Relaxed structures from a DFT study of these cases:
- AlCl3 adsorbed on a full inhibitor layer of aniline (bound by aniline → C6H6N* + ½ H2; 2.0 per nm²) on bare W(110)
- the reaction AlCl3 → AlCl2* + Cl* at a full inhibitor layer of aniline (bound by aniline → C6H6N* + ½ H2; 2.0 per nm²) on bare W(110)
- AlCl3 adsorbed on a full inhibitor layer of aniline (bound by aniline → C6H6N* + ½ H2; 2.0 per nm²), less one molecule per cell, on bare W(110)
- the reaction AlCl3 → AlCl2* + Cl* at a full inhibitor layer of aniline (bound by aniline → C6H6N* + ½ H2; 2.0 per nm²), less one molecule per cell, on bare W(110)

They can include metastable forms and reference structures, such as a clean host or a free molecule. Learned potentials proposed many of the starting structures, and made any amorphous part.

A slab (AlC18Cl3H18N3W84), relaxed in r2SCAN+rVV10 with the first 42 atoms held:
127
Lattice="12.9382 0 0 -5.9863 11.47 0 0 0 22.5" pbc="T T F"
W 3.862 0.273 6
W 11.586 0.819 6
W 6.373 1.365 6
W 1.159 1.912 6
W 8.883 2.458 6
W 3.669 3.004 6
W -1.545 3.55 6
W 6.179 4.096 6
W 0.965 4.643 6
W 8.69 5.189 6
W 3.476 5.735 6
W -1.738 6.281 6
W 5.986 6.827 6
W 0.772 7.374 6
W 8.497 7.92 6
W 3.283 8.466 6
W -1.931 9.012 6
W 5.793 9.558 6
W 0.579 10.104 6
W -4.635 10.651 6
W 3.09 11.197 6
W 0 0 8.235
W 7.724 0.546 8.235
W 2.51 1.092 8.235
W 10.235 1.639 8.235
W 5.021 2.185 8.235
W -0.193 2.731 8.235
W 7.531 3.277 8.235
W 2.317 3.823 8.235
W 10.042 4.37 8.235
W 4.828 4.916 8.235
W -0.386 5.462 8.235
W 7.338 6.008 8.235
W 2.124 6.554 8.235
W -3.09 7.101 8.235
W 4.635 7.647 8.235
W -0.579 8.193 8.235
W 7.145 8.739 8.235
W 1.931 9.285 8.235
W -3.283 9.832 8.235
W 4.441 10.378 8.235
W -0.772 10.924 8.235
W 6.374 1.34 10.444
W 0.945 4.628 10.441
W 8.689 5.215 10.449
W -1.717 6.267 10.443
W 8.479 7.948 10.445
W 3.856 0.261 10.494
W 11.591 0.824 10.481
W 1.181 1.909 10.495
W 8.863 2.458 10.454
W 3.689 3.01 10.498
W -1.572 3.539 10.47
W 6.181 4.087 10.458
W 3.475 5.731 10.478
W 5.96 6.824 10.484
W 0.776 7.382 10.454
W 3.302 8.501 10.494
W -1.954 8.991 10.48
W 5.798 9.583 10.492
W 0.58 10.093 10.482
W -4.631 10.667 10.471
W 3.096 11.196 10.511
W 7.505 3.293 12.52
W -0.434 5.434 12.62
W 7.367 5.984 12.646
W 2.148 6.565 12.56
W -3.117 6.996 12.599
W 7.141 8.724 12.586
W -0.764 10.869 12.578
W 0.055 0.019 12.709
W 7.639 0.542 12.696
W 2.571 1.068 12.727
W 10.177 1.639 12.685
W 5.017 2.166 12.652
W -0.177 2.772 12.724
W 2.258 3.919 12.704
W 10.067 4.36 12.71
W 4.674 7.645 12.661
W -0.531 8.148 12.658
W 1.978 9.279 12.739
W 4.969 4.905 12.81
W -3.274 9.856 12.78
W 4.465 10.413 12.819
N 3.823 1.843 14.41
N 10.064 3.02 14.409
N -0.582 6.778 14.35
C 8.646 7.151 14.52
C 11.164 2.132 14.561
C 3.838 3.258 14.635
C 2.652 5.422 14.557
C 4.018 6.065 14.576
C -1.838 7.399 14.576
C -4.394 8.639 14.592
C 10.733 0.702 14.747
C -2.99 6.541 14.733
C 0.548 1.523 14.85
C 2.576 3.966 14.809
C -1.925 8.841 14.83
C 5.826 11.174 14.787
C -0.431 2.587 14.883
H 7.791 6.568 14.9
H 4.045 7.129 14.883
C 0.22 0.143 14.95
H 9.274 2.781 15.003
C 5.088 3.887 14.982
H 7.597 9.007 15.008
C -3.226 9.427 14.97
C 5.152 5.295 15.057
H 1.883 5.969 15.11
H 0.113 6.99 15.058
Al 2.877 10.443 15.091
H 4.236 1.288 15.156
H 1.556 1.765 15.158
H -2.871 5.566 15.194
H 5.606 10.218 15.25
H 5.925 3.277 15.306
Cl 1.463 8.729 15.317
H -1.087 9.341 15.308
Cl 7.46 0.734 15.363
H -5.044 10.953 15.399
H -0.287 3.447 15.528
H 5.993 5.791 15.517
H 10.039 0.68 15.597
H 1.881 3.613 15.564
H -3.323 10.29 15.616
Cl 3.768 10.127 17.053

A slab (AlC18Cl3H18N3W84), relaxed in r2SCAN+rVV10 with the first 42 atoms held:
127
Lattice="12.9382 0 0 -5.9863 11.47 0 0 0 22.5" pbc="T T F"
W 3.862 0.273 6
W 11.586 0.819 6
W 6.373 1.365 6
W 1.159 1.912 6
W 8.883 2.458 6
W 3.669 3.004 6
W -1.545 3.55 6
W 6.179 4.096 6
W 0.965 4.643 6
W 8.69 5.189 6
W 3.476 5.735 6
W -1.738 6.281 6
W 5.986 6.827 6
W 0.772 7.374 6
W 8.497 7.92 6
W 3.283 8.466 6
W -1.931 9.012 6
W 5.793 9.558 6
W 0.579 10.104 6
W -4.635 10.651 6
W 3.09 11.197 6
W 0 0 8.235
W 7.724 0.546 8.235
W 2.51 1.092 8.235
W 10.235 1.639 8.235
W 5.021 2.185 8.235
W -0.193 2.731 8.235
W 7.531 3.277 8.235
W 2.317 3.823 8.235
W 10.042 4.37 8.235
W 4.828 4.916 8.235
W -0.386 5.462 8.235
W 7.338 6.008 8.235
W 2.124 6.554 8.235
W -3.09 7.101 8.235
W 4.635 7.647 8.235
W -0.579 8.193 8.235
W 7.145 8.739 8.235
W 1.931 9.285 8.235
W -3.283 9.832 8.235
W 4.441 10.378 8.235
W -0.772 10.924 8.235
W 8.867 2.471 10.447
W 0.948 4.63 10.444
W 8.69 5.205 10.45
W -1.713 6.27 10.443
W 8.479 7.945 10.438
W 3.837 0.265 10.477
W 11.596 0.826 10.468
W 6.376 1.336 10.455
W 1.175 1.908 10.502
W 3.692 3.007 10.504
W -1.562 3.544 10.469
W 6.179 4.085 10.459
W 3.475 5.73 10.479
W 5.96 6.816 10.479
W 0.778 7.395 10.466
W 3.299 8.494 10.488
W -1.952 9.004 10.49
W 5.791 9.579 10.49
W 0.586 10.091 10.482
W -4.629 10.66 10.479
W 3.091 11.2 10.496
W 7.501 3.302 12.528
W -0.419 5.436 12.622
W 7.369 5.973 12.635
W 2.142 6.584 12.575
W -3.094 7 12.581
W 4.675 7.643 12.649
W 7.166 8.711 12.587
W -0.745 10.851 12.622
W 0.059 0.005 12.726
W 7.652 0.572 12.678
W 2.565 1.045 12.707
W 10.201 1.643 12.651
W 5.002 2.165 12.662
W -0.17 2.748 12.74
W 2.237 3.924 12.711
W 10.085 4.364 12.718
W -0.527 8.142 12.689
W 1.987 9.294 12.738
W 4.488 10.403 12.716
W 4.956 4.901 12.819
W -3.254 9.844 12.822
N 3.755 1.86 14.384
N 10.04 3.012 14.399
N -0.57 6.807 14.391
C 8.622 7.052 14.462
C 11.063 2.067 14.635
C 3.759 3.272 14.622
C 2.588 5.437 14.565
C 3.962 6.072 14.583
C -1.871 7.34 14.595
C 8.479 8.534 14.578
C 10.598 0.667 14.722
C -3.003 6.432 14.668
C 5.638 11.1 14.744
C 2.501 3.979 14.82
H 7.771 6.435 14.816
C 0.44 1.388 14.881
C -0.504 2.486 14.891
H 9.207 2.812 14.942
H 3.995 7.137 14.88
C 0.055 0.015 14.956
C 5.012 3.893 14.987
C -2.037 8.722 14.991
H 7.508 8.863 14.983
C -3.319 9.316 15.038
Al 0.436 10.918 14.955
H 4.119 1.287 15.147
C 5.08 5.295 15.076
H 1.817 5.994 15.107
H 0.108 7.078 15.101
H 5.355 10.123 15.144
H 1.45 1.598 15.213
H 10.053 5.466 15.153
H 9.712 0.482 15.313
Cl 7.559 1.387 15.302
H 5.829 3.274 15.337
H -5.245 10.793 15.414
H -0.327 3.344 15.531
H 5.927 5.785 15.533
Cl 1.889 9.271 15.461
H 1.802 3.61 15.563
H -1.252 9.185 15.565
H -3.441 10.191 15.664
Cl -0.799 11.191 16.752

A slab (AlC18Cl3H18N3W84), relaxed in r2SCAN+rVV10 with the first 42 atoms held:
127
Lattice="12.9382 0 0 -5.9863 11.47 0 0 0 22.5" pbc="T T F"
W 3.862 0.273 6
W 11.586 0.819 6
W 6.373 1.365 6
W 1.159 1.912 6
W 8.883 2.458 6
W 3.669 3.004 6
W -1.545 3.55 6
W 6.179 4.096 6
W 0.965 4.643 6
W 8.69 5.189 6
W 3.476 5.735 6
W -1.738 6.281 6
W 5.986 6.827 6
W 0.772 7.374 6
W 8.497 7.92 6
W 3.283 8.466 6
W -1.931 9.012 6
W 5.793 9.558 6
W 0.579 10.104 6
W -4.635 10.651 6
W 3.09 11.197 6
W 0 0 8.235
W 7.724 0.546 8.235
W 2.51 1.092 8.235
W 10.235 1.639 8.235
W 5.021 2.185 8.235
W -0.193 2.731 8.235
W 7.531 3.277 8.235
W 2.317 3.823 8.235
W 10.042 4.37 8.235
W 4.828 4.916 8.235
W -0.386 5.462 8.235
W 7.338 6.008 8.235
W 2.124 6.554 8.235
W -3.09 7.101 8.235
W 4.635 7.647 8.235
W -0.579 8.193 8.235
W 7.145 8.739 8.235
W 1.931 9.285 8.235
W -3.283 9.832 8.235
W 4.441 10.378 8.235
W -0.772 10.924 8.235
W 0.944 4.633 10.444
W -1.716 6.273 10.447
W 8.48 7.942 10.439
W 3.842 0.266 10.476
W 11.599 0.827 10.47
W 6.385 1.351 10.457
W 1.176 1.906 10.503
W 8.863 2.468 10.458
W 3.693 3.011 10.508
W -1.561 3.546 10.469
W 6.172 4.093 10.46
W 8.678 5.196 10.458
W 3.473 5.733 10.476
W 5.96 6.815 10.481
W 0.773 7.391 10.459
W 3.297 8.492 10.478
W -1.955 8.999 10.486
W 5.794 9.58 10.486
W 0.586 10.096 10.476
W -4.628 10.658 10.479
W 3.099 11.201 10.487
W 7.501 3.305 12.578
W -0.422 5.454 12.627
W 7.367 5.962 12.644
W 2.14 6.575 12.565
W -3.102 7.004 12.59
W 4.674 7.64 12.638
W 7.159 8.713 12.586
W -0.767 10.856 12.601
W 0.049 0.004 12.741
W 7.66 0.531 12.695
W 2.566 1.047 12.705
W 10.227 1.642 12.657
W 5.003 2.15 12.656
W -0.168 2.749 12.743
W 2.219 3.925 12.715
W 10.096 4.366 12.711
W -0.525 8.158 12.685
W 2.019 9.291 12.716
W 4.501 10.39 12.698
W 4.926 4.892 12.828
W -3.266 9.845 12.815
N 3.768 1.905 14.379
N 10.1 3.081 14.408
N -0.584 6.854 14.402
C 8.612 7.063 14.475
C 3.732 3.326 14.603
C 2.499 5.448 14.56
C 3.861 6.12 14.564
C -1.884 7.39 14.612
C 8.461 8.545 14.565
C 10.562 0.747 14.745
C 11.087 2.116 14.657
C -3.006 6.47 14.692
C 5.564 11.14 14.744
Cl 7.399 2.006 14.78
C 2.447 3.988 14.817
H 7.766 6.442 14.836
Al 0.645 10.584 14.771
C 0.44 1.36 14.879
C -0.468 2.492 14.895
H 9.257 2.895 14.945
H 3.874 7.186 14.85
H 7.474 8.869 14.938
C -0.002 0.002 14.966
C 4.939 3.99 15.04
C -2.071 8.767 15.037
H 4.162 1.351 15.141
C 4.978 5.382 15.102
H 1.72 5.981 15.108
H 0.101 7.127 15.106
C -3.358 9.34 15.054
H 5.251 10.164 15.127
H 1.456 1.537 15.212
H 10.065 5.503 15.166
H 9.65 0.601 15.318
H 5.75 3.4 15.433
H -5.338 10.758 15.444
H -0.263 3.345 15.534
Cl 1.977 8.923 15.474
H 1.782 3.607 15.587
H 5.81 5.901 15.557
H -1.302 9.249 15.624
H -3.512 10.224 15.66
Cl -0.237 11.252 16.642

A slab (AlC18Cl3H18N3W84), relaxed in r2SCAN+rVV10 with the first 42 atoms held:
127
Lattice="12.9382 0 0 -5.9863 11.47 0 0 0 22.5" pbc="T T F"
W 3.862 0.273 6
W 11.586 0.819 6
W 6.373 1.365 6
W 1.159 1.912 6
W 8.883 2.458 6
W 3.669 3.004 6
W -1.545 3.55 6
W 6.179 4.096 6
W 0.965 4.643 6
W 8.69 5.189 6
W 3.476 5.735 6
W -1.738 6.281 6
W 5.986 6.827 6
W 0.772 7.374 6
W 8.497 7.92 6
W 3.283 8.466 6
W -1.931 9.012 6
W 5.793 9.558 6
W 0.579 10.104 6
W -4.635 10.651 6
W 3.09 11.197 6
W 0 0 8.235
W 7.724 0.546 8.235
W 2.51 1.092 8.235
W 10.235 1.639 8.235
W 5.021 2.185 8.235
W -0.193 2.731 8.235
W 7.531 3.277 8.235
W 2.317 3.823 8.235
W 10.042 4.37 8.235
W 4.828 4.916 8.235
W -0.386 5.462 8.235
W 7.338 6.008 8.235
W 2.124 6.554 8.235
W -3.09 7.101 8.235
W 4.635 7.647 8.235
W -0.579 8.193 8.235
W 7.145 8.739 8.235
W 1.931 9.285 8.235
W -3.283 9.832 8.235
W 4.441 10.378 8.235
W -0.772 10.924 8.235
W 0.944 4.631 10.439
W 8.481 7.94 10.439
W 3.84 0.277 10.461
W 11.597 0.824 10.469
W 6.389 1.345 10.452
W 1.172 1.907 10.505
W 8.868 2.468 10.457
W 3.692 3.014 10.511
W -1.567 3.544 10.469
W 6.177 4.09 10.47
W 8.685 5.197 10.469
W 3.474 5.733 10.478
W -1.724 6.275 10.452
W 5.966 6.812 10.488
W 0.776 7.396 10.463
W 3.301 8.488 10.481
W -1.955 9.006 10.472
W 5.795 9.574 10.49
W 0.592 10.085 10.458
W -4.63 10.659 10.473
W 3.096 11.187 10.491
W 7.634 0.516 12.646
W 10.219 1.637 12.644
W 7.518 3.3 12.579
W -0.418 5.429 12.609
W 2.146 6.598 12.566
W -3.107 7.049 12.631
W 7.176 8.71 12.588
W -0.758 10.872 12.571
W 2.566 1.052 12.705
W 5.017 2.132 12.662
W -0.175 2.742 12.745
W 2.209 3.939 12.717
W 10.094 4.374 12.734
W 7.371 5.949 12.653
W 4.668 7.636 12.654
W -0.559 8.15 12.669
W 4.48 10.382 12.706
W -5.934 11.458 12.735
W 4.918 4.888 12.827
W 1.961 9.301 12.757
W -3.233 9.86 12.781
N 3.749 1.917 14.357
N 10.05 3.007 14.401
N -0.508 6.75 14.35
C 8.737 6.969 14.539
C -4.272 8.449 14.537
C 11.052 2.055 14.65
C 3.727 3.336 14.591
C 2.513 5.466 14.566
C 3.881 6.122 14.569
C -1.787 7.29 14.638
C 10.551 0.673 14.73
Cl 7.31 1.84 14.74
C -2.894 6.339 14.672
C 5.575 11.085 14.738
C 2.445 4.006 14.818
H 7.624 8.798 14.753
C 0.423 1.332 14.89
C -0.506 2.447 14.893
H 9.203 2.806 14.925
H 7.848 6.407 14.881
H 3.895 7.19 14.857
C 4.943 3.981 15.034
H 0.202 7.027 15.023
C -3.173 9.285 15.017
Al -0.531 9.949 15.035
C 6.957 11.438 14.963
H 4.121 1.35 15.126
H -2.768 5.344 15.1
C 4.994 5.372 15.103
H 1.748 6.006 15.128
H 5.279 10.105 15.12
H 1.433 1.528 15.231
H 9.636 0.511 15.295
H 5.75 3.378 15.42
Cl 1.71 9.245 15.359
H -5.312 10.726 15.423
H -0.314 3.304 15.53
C -1.913 8.549 15.459
H 1.784 3.628 15.592
H 5.833 5.884 15.554
H -3.446 10.138 15.635
H -1.973 8.282 16.528
Cl -0.825 11.408 16.636

A slab (C18H18N3W84), relaxed in r2SCAN+rVV10 with the first 42 atoms held:
123
Lattice="12.9382 0 0 -5.9863 11.47 0 0 0 22.5" pbc="T T F"
W 3.862 0.273 6
W 11.586 0.819 6
W 6.373 1.365 6
W 1.159 1.912 6
W 8.883 2.458 6
W 3.669 3.004 6
W -1.545 3.55 6
W 6.179 4.096 6
W 0.965 4.643 6
W 8.69 5.189 6
W 3.476 5.735 6
W -1.738 6.281 6
W 5.986 6.827 6
W 0.772 7.374 6
W 8.497 7.92 6
W 3.283 8.466 6
W -1.931 9.012 6
W 5.793 9.558 6
W 0.579 10.104 6
W -4.635 10.651 6
W 3.09 11.197 6
W 0 0 8.235
W 7.724 0.546 8.235
W 2.51 1.092 8.235
W 10.235 1.639 8.235
W 5.021 2.185 8.235
W -0.193 2.731 8.235
W 7.531 3.277 8.235
W 2.317 3.823 8.235
W 10.042 4.37 8.235
W 4.828 4.916 8.235
W -0.386 5.462 8.235
W 7.338 6.008 8.235
W 2.124 6.554 8.235
W -3.09 7.101 8.235
W 4.635 7.647 8.235
W -0.579 8.193 8.235
W 7.145 8.739 8.235
W 1.931 9.285 8.235
W -3.283 9.832 8.235
W 4.441 10.378 8.235
W -0.772 10.924 8.235
W 6.377 1.339 10.449
W 8.869 2.474 10.44
W -1.715 6.275 10.449
W 3.849 0.262 10.499
W 11.59 0.831 10.477
W 1.173 1.907 10.503
W 3.688 3.008 10.507
W -1.562 3.547 10.475
W 6.182 4.081 10.465
W 0.944 4.63 10.453
W 8.692 5.215 10.457
W 3.477 5.724 10.481
W 5.966 6.815 10.485
W 0.775 7.378 10.457
W 8.481 7.947 10.451
W 3.299 8.484 10.468
W -1.951 8.995 10.487
W 5.794 9.582 10.495
W 0.574 10.089 10.467
W -4.638 10.664 10.479
W 3.1 11.207 10.475
W 7.507 3.269 12.528
W 7.696 0.52 12.612
W -0.43 5.451 12.637
W 7.37 5.971 12.648
W 2.144 6.586 12.583
W -3.098 7.006 12.619
W 7.15 8.723 12.595
W 1.982 9.287 12.619
W -0.721 10.867 12.601
W 2.556 1.047 12.708
W 10.163 1.655 12.687
W 5.034 2.14 12.685
W -0.186 2.752 12.748
W 2.232 3.924 12.712
W 10.081 4.374 12.698
W 4.675 7.641 12.659
W -0.498 8.151 12.685
W 4.454 10.375 12.704
W 0.016 0.024 12.754
W 4.961 4.89 12.819
W -3.273 9.864 12.801
N 3.754 1.833 14.402
N 9.944 3.093 14.439
N -0.556 6.875 14.413
C 8.659 7.144 14.537
C 3.773 3.246 14.641
C 2.607 5.421 14.575
C 3.986 6.045 14.584
C -1.833 7.463 14.622
C -4.418 8.629 14.583
C 10.924 2.125 14.73
C 10.446 0.752 14.803
C 2.516 3.959 14.822
C -2.963 6.575 14.765
C 5.47 11.159 14.754
C 0.315 1.411 14.89
C -0.618 2.519 14.9
H 9.064 2.884 14.903
H 7.812 6.547 14.915
H 4.027 7.112 14.874
C -1.97 8.9 14.886
C 12.847 0.038 14.963
C 5.029 3.862 14.994
H 7.545 8.97 14.961
C -3.286 9.451 14.999
C 5.11 5.266 15.072
H 1.843 5.972 15.131
H 0.149 7.142 15.094
H 5.18 10.177 15.137
H 4.142 1.269 15.152
H 1.324 1.613 15.225
H -2.819 5.597 15.209
H 9.516 0.551 15.325
H 5.858 3.239 15.312
H -1.14 9.427 15.349
H -0.403 3.388 15.516
H 5.962 5.753 15.522
H -5.422 10.817 15.472
H 1.813 3.593 15.565
H -3.437 10.334 15.607

A slab (AlC12Cl3H12N2W84), relaxed in r2SCAN+rVV10 with the first 42 atoms held:
114
Lattice="12.9382 0 0 -5.9863 11.47 0 0 0 22.5" pbc="T T F"
W 3.862 0.273 6
W 11.586 0.819 6
W 6.373 1.365 6
W 1.159 1.912 6
W 8.883 2.458 6
W 3.669 3.004 6
W -1.545 3.55 6
W 6.179 4.096 6
W 0.965 4.643 6
W 8.69 5.189 6
W 3.476 5.735 6
W -1.738 6.281 6
W 5.986 6.827 6
W 0.772 7.374 6
W 8.497 7.92 6
W 3.283 8.466 6
W -1.931 9.012 6
W 5.793 9.558 6
W 0.579 10.104 6
W -4.635 10.651 6
W 3.09 11.197 6
W 0 0 8.235
W 7.724 0.546 8.235
W 2.51 1.092 8.235
W 10.235 1.639 8.235
W 5.021 2.185 8.235
W -0.193 2.731 8.235
W 7.531 3.277 8.235
W 2.317 3.823 8.235
W 10.042 4.37 8.235
W 4.828 4.916 8.235
W -0.386 5.462 8.235
W 7.338 6.008 8.235
W 2.124 6.554 8.235
W -3.09 7.101 8.235
W 4.635 7.647 8.235
W -0.579 8.193 8.235
W 7.145 8.739 8.235
W 1.931 9.285 8.235
W -3.283 9.832 8.235
W 4.441 10.378 8.235
W -0.772 10.924 8.235
W 6.366 1.344 10.435
W 8.866 2.474 10.443
W 0.936 4.634 10.443
W 3.866 0.287 10.485
W 11.595 0.82 10.475
W 1.171 1.909 10.506
W 3.676 3.016 10.506
W -1.572 3.537 10.474
W 6.179 4.083 10.459
W 8.692 5.202 10.467
W 3.463 5.735 10.476
W -1.749 6.271 10.46
W 5.967 6.816 10.487
W 0.774 7.401 10.464
W 8.493 7.915 10.467
W 3.295 8.482 10.491
W -1.925 9.015 10.472
W 5.799 9.57 10.495
W 0.59 10.101 10.47
W -4.617 10.659 10.475
W 3.101 11.191 10.476
W 7.494 3.255 12.523
W 7.67 0.527 12.609
W -0.433 5.441 12.577
W 7.39 6.004 12.638
W 2.099 6.573 12.601
W -3.083 7.093 12.642
W -0.59 8.147 12.594
W 7.179 8.682 12.608
W -3.274 9.818 12.6
W 2.551 1.072 12.699
W 10.166 1.648 12.666
W 5.024 2.158 12.674
W -0.187 2.738 12.748
W 2.222 3.931 12.725
W 10.081 4.393 12.731
W 4.686 7.631 12.654
W 1.974 9.273 12.738
W 4.483 10.39 12.708
W -0.769 10.877 12.676
W 4.952 4.884 12.777
W -5.933 11.451 12.752
N 3.78 1.864 14.392
N 10.006 3.048 14.42
C 3.823 3.27 14.642
C 2.671 5.451 14.576
C 4.053 6.065 14.553
C 10.545 0.706 14.74
C 11.023 2.093 14.659
C 5.57 11.114 14.743
C 2.572 3.993 14.826
C 0.397 1.367 14.927
C -0.531 2.484 14.903
H 4.107 7.132 14.852
Al 0.961 10.939 14.946
C 12.932 0 14.991
H 9.17 2.852 14.964
C 5.093 3.878 14.961
C 5.195 5.284 15.007
H 4.158 1.273 15.131
H 1.907 6.026 15.112
H 5.27 10.135 15.125
H 9.646 0.543 15.326
H 1.408 1.575 15.258
H 5.918 3.247 15.279
Cl -1.211 10.424 15.272
H 6.072 5.774 15.414
Cl 1.927 8.975 15.404
H -5.311 10.745 15.414
H -0.338 3.347 15.531
H 1.876 3.628 15.575
Cl 7.375 0.85 16.551

A slab (AlC12Cl3H12N2W84), relaxed in r2SCAN+rVV10 with the first 42 atoms held:
114
Lattice="12.9382 0 0 -5.9863 11.47 0 0 0 22.5" pbc="T T F"
W 3.862 0.273 6
W 11.586 0.819 6
W 6.373 1.365 6
W 1.159 1.912 6
W 8.883 2.458 6
W 3.669 3.004 6
W -1.545 3.55 6
W 6.179 4.096 6
W 0.965 4.643 6
W 8.69 5.189 6
W 3.476 5.735 6
W -1.738 6.281 6
W 5.986 6.827 6
W 0.772 7.374 6
W 8.497 7.92 6
W 3.283 8.466 6
W -1.931 9.012 6
W 5.793 9.558 6
W 0.579 10.104 6
W -4.635 10.651 6
W 3.09 11.197 6
W 0 0 8.235
W 7.724 0.546 8.235
W 2.51 1.092 8.235
W 10.235 1.639 8.235
W 5.021 2.185 8.235
W -0.193 2.731 8.235
W 7.531 3.277 8.235
W 2.317 3.823 8.235
W 10.042 4.37 8.235
W 4.828 4.916 8.235
W -0.386 5.462 8.235
W 7.338 6.008 8.235
W 2.124 6.554 8.235
W -3.09 7.101 8.235
W 4.635 7.647 8.235
W -0.579 8.193 8.235
W 7.145 8.739 8.235
W 1.931 9.285 8.235
W -3.283 9.832 8.235
W 4.441 10.378 8.235
W -0.772 10.924 8.235
W 0.78 7.363 10.445
W 3.862 0.275 10.482
W 11.591 0.821 10.475
W 6.36 1.339 10.481
W 1.171 1.903 10.48
W 8.863 2.466 10.459
W 3.676 3.016 10.461
W -1.568 3.534 10.47
W 6.181 4.088 10.451
W 0.952 4.632 10.48
W 8.695 5.202 10.463
W 3.462 5.741 10.454
W -1.733 6.267 10.485
W 5.977 6.834 10.459
W 8.5 7.912 10.467
W 3.278 8.477 10.49
W -1.929 9.005 10.476
W 5.791 9.579 10.477
W 0.582 10.094 10.483
W -4.635 10.645 10.453
W 3.084 11.213 10.496
W 7.516 3.301 12.524
W 2.535 1.086 12.605
W 4.847 4.978 12.632
W -0.396 5.426 12.606
W 7.366 6.002 12.632
W -3.1 7.022 12.649
W 4.689 7.713 12.632
W -0.563 8.158 12.626
W 7.18 8.668 12.611
W 1.937 9.312 12.617
W -3.29 9.783 12.62
W 7.648 0.529 12.741
W 10.18 1.647 12.673
W 4.994 2.213 12.695
W -0.165 2.695 12.738
W 10.103 4.36 12.744
W 2.13 6.532 12.733
W 4.445 10.398 12.732
W -0.789 10.951 12.697
W -5.947 11.41 12.702
W 2.316 3.814 12.755
N 10.104 3.019 14.442
C 4.063 6.409 14.529
Cl -1.61 9.404 14.55
C 11.13 2.053 14.624
C 10.619 0.666 14.735
C 0.497 1.262 14.807
C 4.22 3.944 14.786
C 4.879 5.22 14.808
H 4.59 7.359 14.794
C 5.621 11.061 14.764
C -0.408 2.416 14.875
N 5.058 2.812 14.924
C 2.761 3.868 14.917
C 2.013 5.121 14.9
C 2.634 6.417 14.869
C -5.93 11.381 14.945
H 9.291 2.828 15.024
Al 5.079 0.924 15.064
H 1.524 1.427 15.124
H 5.992 3.152 15.14
H 5.309 10.092 15.156
H 9.73 0.53 15.341
H 1.004 5.067 15.295
H 5.829 5.33 15.322
H -5.243 10.648 15.348
Cl 7.298 0.766 15.547
H 2.372 3.067 15.538
H 2.23 7.213 15.483
H -0.195 3.209 15.586
Cl 3.798 0.394 16.69

A slab (C12H12N2W84), relaxed in r2SCAN+rVV10 with the first 42 atoms held:
110
Lattice="12.9382 0 0 -5.9863 11.47 0 0 0 22.5" pbc="T T F"
W 3.862 0.273 6
W 11.586 0.819 6
W 6.373 1.365 6
W 1.159 1.912 6
W 8.883 2.458 6
W 3.669 3.004 6
W -1.545 3.55 6
W 6.179 4.096 6
W 0.965 4.643 6
W 8.69 5.189 6
W 3.476 5.735 6
W -1.738 6.281 6
W 5.986 6.827 6
W 0.772 7.374 6
W 8.497 7.92 6
W 3.283 8.466 6
W -1.931 9.012 6
W 5.793 9.558 6
W 0.579 10.104 6
W -4.635 10.651 6
W 3.09 11.197 6
W 0 0 8.235
W 7.724 0.546 8.235
W 2.51 1.092 8.235
W 10.235 1.639 8.235
W 5.021 2.185 8.235
W -0.193 2.731 8.235
W 7.531 3.277 8.235
W 2.317 3.823 8.235
W 10.042 4.37 8.235
W 4.828 4.916 8.235
W -0.386 5.462 8.235
W 7.338 6.008 8.235
W 2.124 6.554 8.235
W -3.09 7.101 8.235
W 4.635 7.647 8.235
W -0.579 8.193 8.235
W 7.145 8.739 8.235
W 1.931 9.285 8.235
W -3.283 9.832 8.235
W 4.441 10.378 8.235
W -0.772 10.924 8.235
W 6.38 1.346 10.44
W 8.872 2.477 10.442
W 0.94 4.633 10.444
W 3.863 0.283 10.485
W 11.595 0.823 10.481
W 1.17 1.904 10.509
W 3.68 3.013 10.507
W -1.569 3.539 10.473
W 6.182 4.082 10.461
W 8.692 5.205 10.464
W 3.467 5.729 10.48
W -1.747 6.278 10.465
W 5.968 6.814 10.487
W 0.771 7.388 10.453
W 8.491 7.919 10.47
W 3.294 8.476 10.483
W -1.933 9.011 10.468
W 5.797 9.573 10.501
W 0.582 10.093 10.464
W -4.624 10.66 10.472
W 3.098 11.203 10.479
W 7.502 3.262 12.526
W 7.686 0.523 12.605
W -0.432 5.451 12.573
W 7.384 6.002 12.632
W 2.083 6.589 12.618
W -3.077 7.103 12.643
W -0.572 8.167 12.631
W 7.181 8.694 12.613
W 1.945 9.287 12.629
W -3.248 9.828 12.618
W -0.738 10.867 12.603
W 2.567 1.048 12.717
W 10.165 1.654 12.675
W 5.038 2.142 12.678
W -0.182 2.737 12.749
W 2.224 3.925 12.723
W 10.085 4.4 12.723
W 4.669 7.636 12.668
W 4.456 10.377 12.718
W 4.952 4.882 12.783
W -5.946 11.446 12.766
N 3.785 1.848 14.403
N 9.997 3.083 14.427
C 3.817 3.258 14.648
C 2.663 5.436 14.576
C 4.041 6.056 14.556
C 10.98 2.104 14.692
C 5.501 11.126 14.749
C 10.485 0.73 14.772
C 2.564 3.977 14.828
C 0.357 1.353 14.929
C -0.561 2.476 14.9
H 9.14 2.909 14.943
H 4.088 7.124 14.854
C 5.082 3.874 14.969
C 5.184 5.28 15.014
C 6.888 11.46 14.993
H 4.169 1.27 15.145
H 1.892 6.012 15.103
H 5.195 10.147 15.129
H 9.566 0.552 15.323
H 1.369 1.551 15.261
H 5.915 3.248 15.27
H 6.061 5.772 15.417
H -5.382 10.726 15.421
H -0.352 3.346 15.515
H 1.863 3.612 15.573
